Relaxed structures from a DFT study of the coincidence interface of tetragonal MoSi2(110) with O-terminated α-quartz SiO2(0001)

They can include metastable forms and reference structures, such as a clean host or a free molecule. Learned potentials proposed many of the starting structures, and made any amorphous part.

A slab (Mo38O84Si111), relaxed in r2SCAN with the first 21 atoms held:
233
Lattice="13.5521 0 0 6.7438 11.755 0 0 0 30.8272" pbc="T T F"
Si 2.061 1.657 23.661
Si 6.896 3.337 23.661
Si 11.732 5.016 23.661
Si 16.567 6.695 23.661
Si 7.851 8.374 23.661
Si 12.686 10.054 23.661
Si 17.521 11.733 23.661
O 2.021 0.115 24.3
O 6.856 1.794 24.3
O 11.692 3.473 24.3
O 2.975 5.153 24.3
O 7.811 6.832 24.3
O 12.646 8.511 24.3
O 17.481 10.191 24.3
O 10.458 1.1 24.827
O 1.741 2.78 24.827
O 6.577 4.459 24.827
O 11.412 6.138 24.827
O 16.248 7.817 24.827
O 7.531 9.497 24.827
O 12.366 11.176 24.827
Si 3.478 0.108 5.975
Si 7.995 0.112 5.996
Si 12.509 0.105 5.982
Mo 1.244 1.432 6.042
Si 8.042 2.739 6.009
Si 12.562 2.744 5.986
Si 3.531 2.754 5.99
Si 5.716 4.023 5.987
Si 10.236 4.014 5.988
Si 14.755 4.021 5.988
Mo 3.486 5.344 6.047
Mo 8.001 5.332 6.037
Mo 12.523 5.335 6.039
Si 5.773 6.665 5.969
Si 10.293 6.668 5.957
Si 14.811 6.673 5.964
Si 7.97 7.934 5.963
Si 12.494 7.937 5.958
Si 17.006 7.94 5.969
Mo 5.738 9.264 6.033
Mo 10.26 9.268 6.031
Mo 14.778 9.272 6.04
Si 8.027 10.591 5.964
Si 12.55 10.597 5.981
Si 17.057 10.589 5.983
Mo 5.767 1.438 6.058
Mo 10.276 1.424 6.058
Si 4.653 0.787 8.203
Si 9.171 0.785 8.242
Si 13.687 0.784 8.202
Si 2.359 2.077 8.21
Si 11.389 2.072 8.222
Mo 13.659 3.381 8.246
Si 6.892 4.695 8.211
Si 11.412 4.689 8.21
Si 15.927 4.701 8.216
Si 4.603 5.991 8.196
Si 9.115 5.976 8.184
Si 13.639 5.986 8.195
Mo 6.876 7.303 8.224
Mo 11.392 7.298 8.208
Mo 15.906 7.308 8.231
Si 9.145 8.623 8.184
Si 13.664 8.628 8.199
Si 18.18 8.621 8.198
Si 6.851 9.906 8.19
Si 11.377 9.912 8.204
Si 15.883 9.915 8.212
Mo 9.127 11.23 8.227
Mo 13.641 11.223 8.243
Mo 18.161 11.221 8.238
Si 6.871 2.076 8.252
Mo 4.617 3.396 8.256
Mo 9.144 3.384 8.251
Si 10.251 6.627 10.415
Mo 10.26 9.253 10.434
Si 3.529 0.133 10.487
Si 8.021 0.129 10.514
Si 12.532 0.126 10.482
Mo 1.235 1.432 10.467
Mo 5.783 1.45 10.455
Mo 10.281 1.431 10.506
Si 8.028 2.732 10.531
Si 5.736 4.029 10.548
Si 14.787 4.025 10.513
Mo 8.004 5.325 10.482
Mo 12.528 5.328 10.454
Mo 3.492 5.362 10.473
Si 5.748 6.643 10.486
Si 14.778 6.677 10.486
Si 8.014 7.951 10.471
Si 12.516 7.964 10.461
Si 17.028 7.971 10.471
Mo 5.74 9.263 10.476
Mo 14.78 9.265 10.474
Si 7.997 10.568 10.478
Si 17.036 10.579 10.504
Si 3.537 2.729 10.567
Si 12.519 2.721 10.561
Si 10.269 4.001 10.552
Si 12.507 10.614 10.554
Mo 11.397 7.253 12.582
Si 13.608 0.824 12.663
Si 2.387 1.942 12.705
Si 6.809 2.044 12.695
Si 11.5 4.629 12.746
Si 15.903 4.864 12.677
Si 9.184 5.964 12.661
Si 13.631 5.972 12.679
Mo 6.93 7.287 12.655
Mo 15.872 7.418 12.726
Si 9.218 8.561 12.723
Si 18.201 8.577 12.678
Si 6.93 9.832 12.724
Si 11.293 9.974 12.743
Si 15.854 9.982 12.744
Mo 9.05 11.181 12.668
Mo 13.658 11.185 12.736
Mo 18.201 11.231 12.713
Si 9.262 0.799 12.785
Mo 9.189 3.381 12.819
Mo 13.749 3.368 12.755
Mo 4.552 3.459 12.767
Si 6.934 4.668 12.761
Si 4.577 6.021 12.752
Si 13.463 8.669 12.751
Mo 11.436 2.103 13.792
Si 15.495 3.714 14.711
Si 12.079 7.614 14.824
Mo 14.795 8.48 14.763
Si 18.955 10.288 14.769
Si 6.293 0.432 14.854
O 9.719 3.389 14.926
Si 7.256 6.401 14.864
Si 8.43 10.971 14.92
O 3.488 3.271 15.241
O 5.039 1.244 15.45
O 12.127 1.759 15.578
O 8.43 5.607 15.633
O 13.469 6.971 15.567
O 6.808 11.219 15.615
O 15.705 9.889 15.666
O 18.595 9.083 15.774
O 14.976 4.705 15.894
O 5.977 6.531 15.858
O 7.417 0.376 16.006
O 11.199 8.333 15.96
O 9.221 10.258 16.108
Si 9.223 4.272 16.219
Si 4.375 2.424 16.364
Si 13.039 0.853 16.542
Si 14.184 5.888 16.649
Si 5.524 7.832 16.732
Si 15.086 10.982 16.71
Si 10.347 9.362 16.892
O 14.363 1.589 17.07
O 5.528 3.307 17.053
O 10.47 4.865 17.073
O 8.159 3.487 17.164
O 15.287 6.891 17.263
O 9.556 0.018 17.372
O 3.372 1.754 17.407
O 6.863 8.412 17.38
O 13.031 5.272 17.536
O 11.449 10.376 17.459
O 12.174 0.111 17.645
O 4.317 7.313 17.633
O 14.113 10.148 17.682
O 9.487 8.492 17.913
Si 6.819 3.351 18.1
Si 1.987 1.671 18.251
Si 11.583 4.994 18.265
Si 16.501 6.864 18.391
Si 12.701 10.101 18.49
Si 17.505 11.71 18.454
Si 7.993 8.367 18.554
O 6.846 1.956 18.913
O 1.963 0.291 19.048
O 11.666 3.579 19.012
O 16.552 5.362 18.958
O 12.548 8.598 19.021
O 1.82 3.007 19.117
O 6.671 4.627 19.077
O 17.519 10.251 19.104
O 11.335 6.253 19.233
O 7.922 6.925 19.206
O 10.584 1.194 19.43
O 16.171 7.985 19.468
O 7.67 9.637 19.458
O 12.62 11.298 19.525
Si 15.935 4.262 20.026
Si 6.33 0.977 20.135
Si 7.157 5.812 20.109
Si 11.936 7.517 20.095
Si 11.104 2.551 20.16
Si 16.826 9.276 20.222
Si 8.176 10.991 20.192
O 5.026 1.625 20.799
O 14.678 4.92 20.769
O 5.874 6.526 20.78
O 10.714 8.246 20.839
O 15.583 10.066 20.85
O 9.834 3.214 20.863
O 6.891 11.65 20.877
O 3.574 3.782 20.978
O 13.17 7.052 21.006
O 7.549 0.651 21.121
O 12.336 2.167 21.1
O 8.269 5.292 21.123
O 18.031 8.781 21.145
O 9.427 10.59 21.105
Si 13.169 1.037 21.926
Si 4.45 2.722 21.87
Si 9.274 4.31 21.938
Si 14.112 6.018 21.86
Si 5.4 7.655 21.889
Si 10.242 9.412 21.897
Si 15.065 11.202 21.914
O 9.654 0.122 22.487
O 14.477 1.772 22.484
O 5.75 3.463 22.471
O 10.557 5.11 22.49
O 15.401 6.77 22.471
O 6.715 8.387 22.454
O 11.562 10.112 22.466
O 3.484 1.99 22.915
O 13.16 5.281 22.916
O 9.27 8.707 22.946
O 14.094 10.45 22.934
O 12.216 0.298 22.969
O 8.371 3.562 23.023
O 4.46 6.928 22.958

A slab (Mo40O84Si115), relaxed in r2SCAN with the first 21 atoms held:
239
Lattice="13.5521 0 0 6.7438 11.755 0 0 0 30.8272" pbc="T T F"
Si 2.061 1.657 23.661
Si 6.896 3.337 23.661
Si 11.732 5.016 23.661
Si 16.567 6.695 23.661
Si 7.851 8.374 23.661
Si 12.686 10.054 23.661
Si 17.521 11.733 23.661
O 2.021 0.115 24.3
O 6.856 1.794 24.3
O 11.692 3.473 24.3
O 2.975 5.153 24.3
O 7.811 6.832 24.3
O 12.646 8.511 24.3
O 17.481 10.191 24.3
O 10.458 1.1 24.827
O 1.741 2.78 24.827
O 6.577 4.459 24.827
O 11.412 6.138 24.827
O 16.248 7.817 24.827
O 7.531 9.497 24.827
O 12.366 11.176 24.827
Si 5.018 2.242 5.613
Si 9.535 2.246 5.628
Si 14.047 2.245 5.634
Si 2.686 3.517 5.632
Si 7.206 3.512 5.605
Si 11.728 3.517 5.631
Si 7.261 6.153 5.632
Si 11.773 6.153 5.643
Si 16.293 6.154 5.611
Si 4.931 7.425 5.614
Si 9.458 7.425 5.63
Si 13.968 7.423 5.642
Si 9.51 10.076 5.613
Si 14.026 10.073 5.606
Si 18.542 10.078 5.614
Si 7.185 11.348 5.611
Si 11.699 11.342 5.608
Si 16.222 11.337 5.605
Mo 2.724 0.926 5.694
Mo 7.252 0.912 5.692
Mo 11.763 0.925 5.695
Mo 4.973 4.836 5.706
Mo 9.499 4.838 5.709
Mo 14.004 4.835 5.713
Mo 7.225 8.746 5.691
Mo 11.74 8.74 5.701
Mo 16.251 8.744 5.706
Si 1.619 0.275 7.842
Si 6.13 0.267 7.829
Si 10.654 0.273 7.844
Si 8.36 1.563 7.84
Si 6.115 8.109 7.846
Si 8.335 9.398 7.84
Si 17.367 9.391 7.847
Si 3.839 1.56 7.851
Si 12.873 1.562 7.855
Mo 6.112 2.88 7.884
Mo 10.632 2.878 7.901
Mo 15.142 2.885 7.911
Si 3.866 4.189 7.858
Si 8.382 4.192 7.853
Si 12.894 4.192 7.874
Si 6.087 5.472 7.866
Si 10.602 5.474 7.887
Si 15.117 5.475 7.861
Mo 8.359 6.787 7.904
Mo 12.871 6.787 7.915
Mo 17.392 6.789 7.895
Si 10.63 8.108 7.86
Si 15.146 8.101 7.862
Si 12.845 9.394 7.851
Mo 10.607 10.708 7.877
Mo 15.126 10.703 7.893
Mo 19.638 10.717 7.876
Mo 2.736 0.904 10.124
Mo 7.245 0.924 10.085
Mo 11.771 0.921 10.144
Si 5 2.219 10.111
Si 9.518 2.226 10.116
Si 14.033 2.202 10.14
Si 16.275 6.128 10.126
Si 4.976 7.449 10.103
Si 13.979 7.444 10.143
Si 9.468 7.47 10.13
Mo 7.223 8.778 10.112
Si 9.471 10.068 10.14
Si 13.992 10.064 10.134
Si 18.519 10.066 10.122
Si 16.249 11.345 10.127
Si 7.233 11.369 10.126
Si 11.735 11.369 10.134
Si 2.737 3.52 10.176
Si 7.245 3.533 10.153
Si 11.739 3.524 10.203
Mo 4.984 4.829 10.159
Mo 9.502 4.829 10.184
Mo 13.991 4.836 10.187
Si 11.742 6.147 10.2
Si 7.222 6.15 10.154
Mo 16.249 8.735 10.159
Mo 11.729 8.757 10.157
Si 8.43 1.423 12.219
Si 3.886 1.564 12.314
Si 15.197 5.397 12.328
Mo 8.255 6.809 12.327
Mo 17.409 6.801 12.348
Si 6.095 8.138 12.323
Mo 15.123 10.704 12.268
Mo 19.637 10.703 12.318
Mo 10.633 10.76 12.34
Si 6.173 0.253 12.388
Si 10.677 0.25 12.373
Si 12.928 1.484 12.436
Mo 6.149 2.823 12.365
Mo 10.616 2.812 12.448
Mo 1.68 2.866 12.352
Si 13.041 3.979 12.398
Si 10.422 5.695 12.398
Mo 12.835 6.857 12.446
Si 10.544 8.211 12.427
Si 14.983 8.171 12.379
Si 8.307 9.388 12.435
Si 12.81 9.452 12.418
Si 17.438 9.459 12.432
Si 1.644 0.304 12.458
Si 8.358 4.247 12.512
Si 6.087 5.464 12.458
Si 3.942 4.11 12.604
Si 11.781 4.924 14.08
Si 16.11 9.024 14.289
Mo 15.37 6.679 14.424
Mo 8.163 2.275 14.45
Mo 4.196 5.852 14.484
Si 2.275 3.93 14.583
Si 7.577 5.966 14.607
Mo 6.348 3.708 14.685
Si 12.239 7.285 14.748
Si 5.993 10.384 14.677
Si 10.513 11.395 14.656
Si 11.162 2.766 14.836
O 15.607 10.171 15.329
O 4.333 0.98 15.446
O 6.099 6.632 15.406
O 14.623 4.823 15.473
O 11.04 8.026 15.534
O 5.285 9.175 15.559
O 7.892 0.841 15.736
O 9.753 3.175 15.685
O 9.785 10.399 15.733
O 6.63 11.462 15.699
O 12.206 2.049 15.841
O 3.214 3.35 15.842
O 8.606 5.688 15.889
O 13.456 7.058 15.869
Si 4.18 2.231 16.497
Si 5.688 7.859 16.457
Si 15.262 11.289 16.48
Si 10.518 9.194 16.572
Si 13.154 0.988 16.668
Si 9.245 4.429 16.682
Si 14.147 5.807 16.709
O 5.637 3.058 16.785
O 0.983 1.698 17.097
O 15.513 6.57 17.122
O 11.823 9.925 17.138
O 16.674 11.738 17.104
O 4.455 7.178 17.266
O 6.963 8.332 17.25
O 10.542 4.955 17.428
O 8.127 3.623 17.493
O 9.529 8.524 17.632
O 14.298 10.574 17.56
O 13.181 5.085 17.708
O 12.379 0.416 17.938
O 3.556 1.7 17.853
Si 6.692 3.356 18.182
Si 16.71 6.83 18.243
Si 12.916 10.143 18.324
Si 10.864 0.108 18.433
Si 2.006 1.738 18.396
Si 8.106 8.326 18.409
Si 11.746 5.06 18.521
O 6.696 1.994 18.983
O 6.408 4.696 19.028
O 1.837 3.157 19.122
O 3.222 5.447 19.05
O 7.991 6.875 19.081
O 16.386 8.121 19.11
O 12.969 8.741 19.107
O 1.797 0.394 19.208
O 11.606 6.468 19.237
O 17.591 10.46 19.187
O 10.4 1.396 19.259
O 7.81 9.587 19.338
O 12.447 11.353 19.257
O 11.74 3.721 19.361
Si 7.165 5.815 20.031
Si 6.225 0.88 20.113
Si 16.017 4.353 20.057
Si 12.16 7.729 20.123
Si 16.902 9.317 20.122
Si 11.089 2.505 20.241
Si 8.159 10.922 20.21
O 14.745 5.048 20.744
O 10.842 8.409 20.734
O 5.967 6.568 20.775
O 15.601 9.937 20.817
O 4.979 1.511 20.882
O 8.31 5.152 20.924
O 7.499 0.452 20.983
O 12.332 1.878 21.003
O 3.609 3.765 20.998
O 18.06 8.735 21.045
O 6.856 11.374 21.009
O 9.865 3.078 21.067
O 13.252 7.197 21.145
O 9.442 10.605 21.096
Si 13.202 0.878 21.944
Si 4.462 2.69 21.898
Si 9.285 4.312 21.95
Si 14.135 6.061 21.9
Si 5.415 7.667 21.882
Si 10.259 9.44 21.884
Si 15.082 11.099 21.867
O 9.665 0.059 22.436
O 14.501 1.686 22.432
O 5.782 3.435 22.439
O 10.551 5.154 22.475
O 15.418 6.808 22.495
O 6.696 8.423 22.471
O 11.549 10.158 22.491
O 13.158 5.26 22.881
O 4.453 6.929 22.919
O 9.263 8.664 22.867
O 14.103 10.4 22.914
O 3.492 2.012 22.961
O 12.245 0.274 23.056
O 8.356 3.664 23.06

A slab (Mo37O84Si109), relaxed in r2SCAN with the first 21 atoms held:
230
Lattice="13.5521 0 0 6.7438 11.755 0 0 0 30.8272" pbc="T T F"
Si 2.061 1.657 23.661
Si 6.896 3.337 23.661
Si 11.732 5.016 23.661
Si 16.567 6.695 23.661
Si 7.851 8.374 23.661
Si 12.686 10.054 23.661
Si 17.521 11.733 23.661
O 2.021 0.115 24.3
O 6.856 1.794 24.3
O 11.692 3.473 24.3
O 2.975 5.153 24.3
O 7.811 6.832 24.3
O 12.646 8.511 24.3
O 17.481 10.191 24.3
O 10.458 1.1 24.827
O 1.741 2.78 24.827
O 6.577 4.459 24.827
O 11.412 6.138 24.827
O 16.248 7.817 24.827
O 7.531 9.497 24.827
O 12.366 11.176 24.827
Si 8.23 0.38 6.146
Si 10.529 6.926 6.131
Si 15.048 6.936 6.141
Si 8.197 8.198 6.145
Si 12.723 8.2 6.125
Si 17.247 8.204 6.146
Si 12.781 10.86 6.136
Si 3.695 0.373 6.161
Si 12.747 0.374 6.198
Mo 5.987 1.705 6.224
Si 3.749 3.014 6.189
Si 8.283 3.004 6.174
Si 12.794 3.007 6.199
Si 5.943 4.287 6.162
Si 10.475 4.279 6.17
Si 14.989 4.276 6.192
Mo 3.716 5.607 6.232
Mo 8.236 5.596 6.214
Mo 12.762 5.592 6.226
Si 6.009 6.938 6.157
Mo 5.976 9.544 6.232
Mo 10.483 9.53 6.199
Mo 15.02 9.533 6.203
Si 8.249 10.856 6.183
Si 17.304 10.862 6.183
Mo 1.467 1.694 6.257
Mo 10.523 1.688 6.251
Si 4.868 1.049 8.384
Si 13.903 1.041 8.428
Si 9.4 1.052 8.421
Si 2.584 2.334 8.447
Si 7.099 2.344 8.405
Si 11.628 2.333 8.437
Mo 9.379 3.647 8.419
Mo 4.848 3.663 8.427
Mo 13.886 3.651 8.448
Si 7.126 4.961 8.388
Si 11.65 4.952 8.402
Si 16.16 4.964 8.407
Si 9.356 6.244 8.369
Si 4.843 6.259 8.387
Si 13.882 6.253 8.376
Mo 7.116 7.561 8.398
Mo 11.633 7.556 8.367
Mo 16.152 7.574 8.404
Si 9.377 8.882 8.356
Si 13.9 8.897 8.363
Si 18.42 8.886 8.378
Si 7.092 10.173 8.434
Si 11.596 10.176 8.369
Si 16.127 10.187 8.371
Mo 9.354 11.49 8.416
Mo 13.87 11.5 8.377
Mo 18.391 11.491 8.457
Mo 1.466 1.698 10.636
Mo 6.001 1.729 10.604
Mo 8.244 5.587 10.645
Mo 12.778 5.603 10.64
Si 10.5 6.92 10.614
Si 12.769 8.232 10.602
Mo 6.014 9.5 10.625
Mo 10.508 9.5 10.566
Mo 14.978 9.563 10.568
Si 12.703 10.872 10.614
Si 3.736 0.381 10.746
Si 8.248 0.377 10.677
Mo 10.491 1.69 10.7
Si 8.24 2.995 10.67
Si 5.959 4.3 10.704
Si 10.514 4.264 10.696
Si 15.012 4.289 10.73
Mo 3.733 5.633 10.66
Si 5.996 6.941 10.676
Si 15.048 6.977 10.658
Si 8.271 8.223 10.673
Si 17.272 8.282 10.663
Si 8.257 10.842 10.722
Si 17.271 10.813 10.708
Si 12.748 0.35 10.834
Si 12.755 2.933 10.816
Si 3.741 2.99 10.763
Si 9.462 6.245 12.809
Mo 11.704 7.521 12.778
Mo 16.203 7.809 12.813
Si 13.903 8.98 12.829
Si 11.606 10.08 12.8
Mo 13.662 11.583 12.811
Si 9.411 0.976 12.89
Si 2.488 2.125 12.873
Si 7.011 2.392 12.868
Mo 9.38 3.646 12.907
Si 7.134 4.92 12.905
Si 11.709 4.9 12.881
Si 16.126 5.255 12.869
Si 4.87 6.32 12.861
Si 13.92 6.312 12.852
Mo 7.235 7.501 12.868
Si 7.128 10.079 12.861
Mo 18.28 11.265 12.948
Mo 9.362 11.422 12.886
Mo 13.943 3.615 12.975
Mo 4.733 3.725 12.956
Si 9.491 8.792 13.47
Si 13.768 0.779 13.662
Si 5.164 8.725 13.746
Si 15.695 10.363 13.734
Mo 11.53 2.428 13.922
Si 15.722 3.933 14.819
Si 6.427 0.682 15.009
O 9.864 3.533 14.976
Si 7.536 6.536 15.043
O 9.665 9.485 15.019
Si 12.146 7.284 15.072
O 3.757 3.444 15.183
O 0.267 0.365 15.29
O 18.4 8.557 15.361
O 15.773 10.347 15.383
O 5.069 1.267 15.635
O 13.532 6.675 15.625
O 11.95 2.115 15.746
O 8.769 5.766 15.724
O 7.574 0.694 16.142
O 15.299 4.762 16.14
O 6.29 6.419 16.061
Si 9.325 4.326 16.311
O 11.223 7.734 16.306
Si 4.369 2.506 16.429
Si 12.977 1.081 16.506
Si 10.215 9.021 16.509
Si 5.336 7.632 16.618
Si 15.04 11.06 16.656
Si 14.229 5.793 16.814
O 8.101 3.569 17.054
O 3.114 1.936 17.221
O 5.471 3.341 17.226
O 11.146 10.128 17.235
O 13.825 10.133 17.188
O 12.051 0.043 17.321
O 10.505 4.72 17.311
O 4.07 6.915 17.263
O 8.904 8.549 17.284
O 14.039 1.835 17.447
O 13.079 4.982 17.54
O 6.249 8.514 17.596
O 15.031 6.817 17.724
O 16.157 11.454 17.702
Si 6.855 3.453 18.121
Si 12.513 10.16 18.183
Si 1.879 1.876 18.298
Si 10.834 0.027 18.417
Si 11.69 5.02 18.382
Si 16.491 6.901 18.431
Si 7.685 8.523 18.373
O 6.97 2.117 19.008
O 6.768 4.785 19.008
O 12.516 11.538 19.001
O 10.699 1.478 19.077
O 1.915 3.243 19.114
O 11.5 6.451 19.083
O 16.536 8.314 19.149
O 12.58 8.839 19.075
O 2.045 0.542 19.166
O 7.861 7.169 19.2
O 7.735 9.882 19.186
O 16.702 5.588 19.319
O 11.787 3.834 19.425
O 17.835 10.603 19.46
Si 6.318 0.974 19.99
Si 7.243 5.935 20.07
Si 12.027 7.653 20.057
Si 8.245 11.092 20.13
Si 11.113 2.585 20.193
Si 15.995 4.375 20.156
Si 17.024 9.418 20.227
O 5.039 1.577 20.759
O 10.755 8.239 20.843
O 9.778 3.104 20.913
O 14.678 4.936 20.875
O 5.947 6.486 20.851
O 15.674 9.982 20.881
O 6.956 11.605 20.924
O 7.473 0.417 20.954
O 8.42 5.366 20.991
O 13.24 7.145 20.979
O 9.46 10.557 21.022
O 12.25 2.005 21.141
O 3.581 3.758 21.084
O 18.085 8.737 21.19
Si 4.467 2.645 21.87
Si 9.285 4.317 21.891
Si 14.109 6.089 21.881
Si 5.43 7.613 21.925
Si 10.248 9.408 21.873
Si 15.074 11.127 21.878
Si 13.179 0.964 21.955
O 9.626 0.121 22.486
O 14.451 1.773 22.509
O 5.757 3.392 22.476
O 10.587 5.071 22.464
O 15.413 6.828 22.482
O 6.725 8.387 22.471
O 11.556 10.121 22.47
O 3.497 1.906 22.914
O 13.148 5.377 22.945
O 9.265 8.724 22.932
O 14.104 10.418 22.937
O 12.246 0.22 23.017
O 8.331 3.661 22.99
O 4.483 6.895 22.995

A slab (Mo38O84Si111), relaxed in r2SCAN with the first 21 atoms held:
233
Lattice="13.5521 0 0 6.7438 11.755 0 0 0 30.8272" pbc="T T F"
Si 2.061 1.657 23.661
Si 6.896 3.337 23.661
Si 11.732 5.016 23.661
Si 16.567 6.695 23.661
Si 7.851 8.374 23.661
Si 12.686 10.054 23.661
Si 17.521 11.733 23.661
O 2.021 0.115 24.3
O 6.856 1.794 24.3
O 11.692 3.473 24.3
O 2.975 5.153 24.3
O 7.811 6.832 24.3
O 12.646 8.511 24.3
O 17.481 10.191 24.3
O 10.458 1.1 24.827
O 1.741 2.78 24.827
O 6.577 4.459 24.827
O 11.412 6.138 24.827
O 16.248 7.817 24.827
O 7.531 9.497 24.827
O 12.366 11.176 24.827
Si 4.009 0.452 5.936
Si 8.534 0.455 5.941
Si 13.046 0.452 5.948
Si 4.066 3.103 5.914
Si 6.259 4.377 5.918
Si 15.286 4.37 5.944
Si 6.318 7.019 5.925
Si 10.834 7.019 5.949
Si 15.344 7.021 5.926
Si 8.512 8.291 5.938
Si 13.029 8.287 5.946
Si 17.543 8.293 5.927
Si 8.56 10.934 5.935
Si 13.084 10.941 5.927
Si 17.594 10.937 5.949
Mo 1.773 1.776 6
Mo 6.303 1.781 5.999
Mo 10.818 1.774 6.019
Si 8.591 3.1 5.952
Si 13.094 3.098 5.953
Si 10.783 4.369 5.959
Mo 4.022 5.7 5.992
Mo 8.553 5.694 6.003
Mo 13.059 5.69 6.012
Mo 6.276 9.615 6.005
Mo 10.797 9.611 6.004
Mo 15.313 9.616 6.007
Si 5.187 1.133 8.15
Si 5.141 6.341 8.143
Si 0.665 1.132 8.173
Si 9.708 1.138 8.194
Si 2.885 2.422 8.151
Si 7.416 2.424 8.163
Si 11.928 2.424 8.186
Mo 5.162 3.733 8.182
Mo 9.683 3.738 8.21
Mo 14.193 3.734 8.205
Si 7.437 5.047 8.158
Si 11.952 5.045 8.191
Si 2.909 5.051 8.154
Si 9.662 6.331 8.169
Si 14.174 6.342 8.171
Mo 7.416 7.651 8.188
Mo 11.935 7.651 8.203
Mo 16.441 7.66 8.192
Si 5.168 8.969 8.172
Si 9.684 8.966 8.167
Si 14.197 8.978 8.17
Si 7.387 10.252 8.17
Si 11.91 10.253 8.169
Si 16.416 10.265 8.181
Mo 9.655 11.572 8.19
Mo 14.174 11.578 8.192
Mo 18.699 11.569 8.203
Si 4.035 0.458 10.407
Si 8.56 0.486 10.448
Mo 1.771 1.778 10.432
Mo 6.304 1.783 10.43
Mo 10.802 1.792 10.443
Si 4.041 3.096 10.427
Si 6.283 4.38 10.439
Mo 4.027 5.69 10.387
Mo 8.551 5.668 10.44
Si 6.277 6.982 10.438
Si 10.814 6.989 10.431
Si 8.548 8.292 10.449
Si 17.548 8.309 10.427
Mo 10.791 9.606 10.426
Mo 15.297 9.639 10.43
Si 13.057 0.467 10.464
Si 8.575 3.087 10.494
Si 13.052 3.072 10.525
Si 10.816 4.362 10.536
Si 15.322 4.389 10.464
Mo 13.069 5.683 10.456
Si 15.318 7.032 10.456
Si 13.089 8.331 10.51
Mo 6.279 9.594 10.456
Si 8.526 10.913 10.487
Si 13.054 10.919 10.482
Si 17.564 10.929 10.451
Si 5.092 1.145 12.591
Si 2.928 2.369 12.632
Mo 5.139 3.745 12.57
Mo 7.437 7.582 12.615
Mo 11.956 7.653 12.648
Mo 16.382 7.738 12.6
Si 5.13 8.887 12.628
Mo 9.612 11.558 12.642
Si 14.169 1.141 12.655
Si 9.793 1.168 12.724
Si 7.353 2.462 12.714
Mo 14.305 3.725 12.735
Si 7.442 5.009 12.678
Si 16.493 5.138 12.661
Si 5.084 6.325 12.671
Si 9.7 6.345 12.651
Si 14.184 6.431 12.674
Si 9.721 8.918 12.707
Si 11.885 10.223 12.731
Si 16.408 10.324 12.67
Mo 14.109 11.621 12.682
Mo 18.687 11.583 12.654
Mo 9.706 3.752 12.82
Si 12.043 4.968 12.754
Si 7.442 10.118 12.857
Mo 14.357 9.135 13.616
Mo 12.014 2.32 13.717
Si 19.475 10.447 14.688
Si 8.605 11.034 14.812
Si 6.608 0.627 14.864
O 9.693 3.721 14.903
Si 15.481 3.805 14.898
Si 7.435 6.698 14.854
Si 12.039 7.43 14.996
O 5.278 1.407 15.391
O 3.412 3.24 15.362
O 14.842 9.59 15.416
O 12.419 2.005 15.539
O 5.985 6.752 15.608
O 18.82 9.326 15.683
O 7.049 11.465 15.671
O 8.428 5.848 15.783
O 13.245 6.736 15.782
O 9.263 10.087 15.93
O 10.94 7.989 16.012
O 15.035 4.76 16.097
O 7.439 0.29 16.19
Si 9.215 4.469 16.256
Si 4.442 2.431 16.376
Si 13.188 1.014 16.573
Si 5.517 7.965 16.601
Si 14.981 10.688 16.648
Si 14.124 5.879 16.848
Si 10.314 9.241 16.842
O 5.52 3.387 17.087
O 8.16 3.596 17.147
O 10.497 4.965 17.115
O 16.444 11.216 17.077
O 14.458 1.748 17.197
O 11.549 10.186 17.254
O 3.512 1.617 17.401
O 17.769 7.427 17.368
O 6.83 8.342 17.425
O 12.164 0.259 17.521
O 15.163 6.909 17.484
O 13.092 5.105 17.775
O 14.174 10.05 17.868
O 9.449 8.601 18.009
Si 6.833 3.423 18.104
Si 2.145 1.692 18.299
Si 11.571 4.96 18.349
Si 17.496 11.638 18.273
Si 16.54 6.933 18.354
Si 12.665 10.066 18.467
Si 7.951 8.399 18.599
O 6.865 2.022 18.91
O 11.517 3.513 19.022
O 3.173 5.456 18.979
O 2.015 0.32 19.101
O 2.083 3.056 19.121
O 6.682 4.698 19.073
O 12.437 8.627 19.115
O 10.359 1.169 19.159
O 17.698 10.322 19.153
O 11.32 6.219 19.314
O 7.957 6.99 19.32
O 12.487 11.383 19.348
O 7.58 9.7 19.436
O 16.348 8.057 19.454
Si 2.52 4.356 20.024
Si 6.293 0.986 20.063
Si 10.961 2.404 20.075
Si 7.177 5.833 20.147
Si 11.92 7.484 20.16
Si 16.941 9.346 20.23
Si 8.204 10.984 20.199
O 14.754 4.948 20.733
O 5.01 1.656 20.76
O 5.883 6.521 20.822
O 15.661 10.094 20.836
O 9.76 3.068 20.896
O 7.49 0.57 21.047
O 12.219 1.948 20.96
O 3.655 3.893 21.046
O 13.208 7.048 21.006
O 10.705 8.137 20.971
O 6.961 11.618 20.956
O 8.284 5.233 21.123
O 9.461 10.505 21.057
O 18.093 8.839 21.209
Si 14.136 6 21.847
Si 13.154 1.013 21.922
Si 4.461 2.736 21.863
Si 9.281 4.239 21.935
Si 5.416 7.665 21.913
Si 10.256 9.379 21.928
Si 15.064 11.195 21.892
O 6.749 8.387 22.446
O 9.628 0.149 22.501
O 14.417 1.811 22.514
O 5.775 3.442 22.469
O 10.576 5.039 22.462
O 15.409 6.765 22.477
O 11.57 10.119 22.462
O 3.463 1.991 22.875
O 13.164 5.263 22.894
O 14.098 10.433 22.918
O 12.218 0.286 22.99
O 4.469 6.946 22.982
O 9.288 8.739 23.018
O 8.385 3.553 23.064
